Relaxed structures from a DFT study of these cases:
- cleavage on the (110) plane of NbAl3 (I4/mmm); D022 structure
- the (110) surface of NbAl3 (I4/mmm); D022 structure, cut between atomic planes 1.35 Å apart, with Al outermost on one side and Nb and Al on the other

They can include metastable forms, forms that only their symmetry keeps from distorting, and reference structures, such as a clean host or a free molecule. Many lattices were held, and may come from another functional. Learned potentials proposed many of the starting structures, and made any amorphous part.

A slab (18 Al and 6 Nb atoms), relaxed in r2SCAN with the first 8 atoms held:
24
Lattice="5.0707 0 0 2.1747 4.5807 0 0 0 30.1" pbc="T T F"
Al 2.535 0 13.024
Al 1.087 2.29 13.024
Nb 0 0 14.379
Al 3.623 2.29 14.379
Al 2.535 0 15.734
Al 1.087 2.29 15.734
Al 0 0 17.089
Nb 3.623 2.29 17.089
Al 0 0 6.454
Al 1.087 2.29 7.714
Al 3.623 2.29 8.876
Nb 0 0 9.059
Al 2.535 0 10.17
Al 1.087 2.29 10.366
Al 0 0 11.689
Nb 3.623 2.29 11.677
Al 2.535 0 18.417
Al 1.087 2.29 18.495
Nb 0 0 19.767
Al 3.623 2.29 19.811
Al 2.535 0 21.045
Al 1.087 2.29 21.291
Nb 3.623 2.29 22.447
Al 2.535 0 23.596

A slab (18 Al and 6 Nb atoms), relaxed in r2SCAN with the first 8 atoms held:
24
Lattice="5.0707 0 0 2.1747 4.5807 0 0 0 30.1" pbc="T T F"
Al 2.535 0 13.024
Al 1.087 2.29 13.024
Nb 0 0 14.379
Al 3.623 2.29 14.379
Al 2.535 0 15.734
Al 1.087 2.29 15.734
Al 0 0 17.089
Nb 3.623 2.29 17.089
Al 0 0 6.6
Al 3.623 2.29 8.761
Nb 0 0 9.166
Al 2.535 0 10.253
Al 1.087 2.29 10.253
Al 0 0 11.716
Nb 3.623 2.29 11.691
Al 2.535 0 18.438
Al 1.087 2.29 18.438
Nb 0 0 19.771
Al 3.623 2.29 19.834
Al 2.535 0 21.116
Al 1.087 2.29 21.116
Nb 3.623 2.29 22.542
Al 2.535 0 23.714
Al 1.087 2.29 23.714

A slab (18 Al and 6 Nb atoms), relaxed in r2SCAN with the first 8 atoms held:
24
Lattice="5.0707 0 0 2.1747 4.5807 0 0 0 27.4" pbc="T T F"
Al 0 0 11.669
Nb 3.623 2.29 11.669
Al 2.535 0 13.024
Al 1.087 2.29 13.024
Nb 0 0 14.379
Al 3.623 2.29 14.379
Al 2.535 0 15.734
Al 1.087 2.29 15.734
Al 0 0 6.203
Nb 3.623 2.29 6.371
Al 2.535 0 7.506
Al 1.087 2.29 7.506
Nb 0 0 9.012
Al 3.623 2.29 8.975
Al 2.535 0 10.283
Al 1.087 2.29 10.283
Al 0 0 17.093
Nb 3.623 2.29 17.098
Al 2.535 0 18.419
Al 1.087 2.29 18.419
Nb 0 0 19.81
Al 3.623 2.29 20.006
Al 2.535 0 21.034
Al 1.087 2.29 21.034

A slab (18 Al and 6 Nb atoms), relaxed in r2SCAN with the first 8 atoms held:
24
Lattice="5.0707 0 0 2.1747 4.5807 0 0 0 30.1" pbc="T T F"
Al 2.535 0 13.024
Al 1.087 2.29 13.024
Nb 0 0 14.379
Al 3.623 2.29 14.379
Al 2.535 0 15.734
Al 1.087 2.29 15.734
Al 0 0 17.089
Nb 3.623 2.29 17.089
Al 2.297 0.704 7.941
Al 3.975 2.603 8.761
Nb 4.983 0.054 9.021
Al 1.151 2.268 10.212
Al 4.718 4.573 10.421
Al 0.005 0 11.669
Nb 3.637 2.294 11.668
Al 6.157 2.296 18.405
Al 2.533 0.002 18.478
Al 3.616 2.291 19.798
Nb 7.23 4.579 19.795
Al 6.148 2.301 21.027
Al 2.467 0.023 21.269
Nb 3.712 2.234 22.444
Al 6.893 4.263 22.703
Al 1.318 1.593 23.515

A slab (18 Al and 6 Nb atoms), relaxed in r2SCAN with the first 8 atoms held:
24
Lattice="5.0707 0 0 2.1747 4.5807 0 0 0 27.4" pbc="T T F"
Al 0 0 11.669
Nb 3.623 2.29 11.669
Al 2.535 0 13.024
Al 1.087 2.29 13.024
Nb 0 0 14.379
Al 3.623 2.29 14.379
Al 2.535 0 15.734
Al 1.087 2.29 15.734
Al 3.811 2.152 6.255
Al 2.352 4.437 6.266
Nb 4.897 4.484 7.355
Al 1.23 2.182 7.499
Al 3.661 2.301 8.887
Nb 7.239 4.58 9.011
Al 2.528 0.017 10.252
Al 6.157 2.304 10.304
Nb 3.624 2.291 17.1
Al 2.174 4.58 17.095
Al 1.09 2.289 18.42
Al 4.713 4.579 18.419
Nb 0.003 0.001 19.813
Al 3.624 2.291 20.006
Al 2.537 0.002 21.033
Al 1.089 2.291 21.034
